Relaxed surfaces of SnRh2BaO6 (Cmcm)

Miller indices refer to the conventional cell with roughly a = 9.4 Å, b = 5.4 Å, c = 11.9 Å. A slab's termination, or an adsorbate's site, needn't be the most stable one. Unless it was free, the lattice is the bulk crystal's, which may come from another functional.

A (001) slab (4 Ba, 24 O, 8 Rh and 4 Sn atoms), relaxed in r2SCAN:
40
Lattice="5.436 0 0 0 9.2097 0 0 0 28.1186" pbc="T T F"
Ba 3.379 0 8.34
O 1.802 2.96 9.903
O 4.622 4.605 9.854
O 1.802 6.25 9.903
O 4.495 1.48 9.972
O 4.495 7.729 9.972
O 1.737 0 10.058
Sn 2.742 4.605 10.747
Rh 0.019 3.074 10.921
Rh 0.019 6.136 10.921
Rh 2.705 1.55 11.039
Rh 2.705 7.66 11.039
Sn 5.411 0 11.175
O 3.654 3.104 11.945
O 0.936 4.605 11.877
O 3.654 6.106 11.945
O 3.597 0 12.132
O 0.935 1.587 12.093
O 0.935 7.622 12.093
Ba 4.72 4.605 13.911
Ba 2.002 0 14.207
O 3.653 3.017 16.026
O 0.879 4.605 15.987
O 3.653 6.192 16.026
O 3.654 0 16.242
O 0.936 1.501 16.174
O 0.936 7.709 16.174
Sn 2.693 4.605 16.944
Rh 5.423 3.055 17.079
Rh 5.423 6.155 17.079
Rh 2.737 1.531 17.198
Rh 2.737 7.679 17.198
Sn 0.024 0 17.371
O 1.777 3.124 18.146
O 4.455 4.605 18.061
O 1.777 6.085 18.146
O 4.52 1.645 18.215
O 4.52 7.565 18.215
O 1.904 0 18.264
Ba 0.661 4.605 19.779

A (001) slab (2 Ba, 12 O, 4 Rh and 2 Sn atoms), relaxed in r2SCAN with the first 7 atoms held:
20
Lattice="5.3472 0 0 2.584 4.6814 0 0 0 26.085" pbc="T T F"
Ba 3.597 2.965 12.026
O 4.421 1.569 14.079
O 1.727 3.09 14.059
O 4.392 4.663 14.059
Sn 0 0 15.105
Rh 2.638 1.557 15.105
Rh 5.293 3.124 15.105
O 0.939 1.601 8.114
O 3.586 2.984 8.136
O 6.076 4.633 8.114
Sn 2.611 4.635 8.932
Rh 2.674 1.499 9.106
Rh 5.326 3.064 9.106
O 4.477 1.474 10.12
O 1.773 3.07 10.125
O 4.387 4.613 10.125
O 3.505 3.121 16.149
O 3.55 0.025 16.182
O 6.194 1.586 16.182
Ba 4.332 1.721 18.022
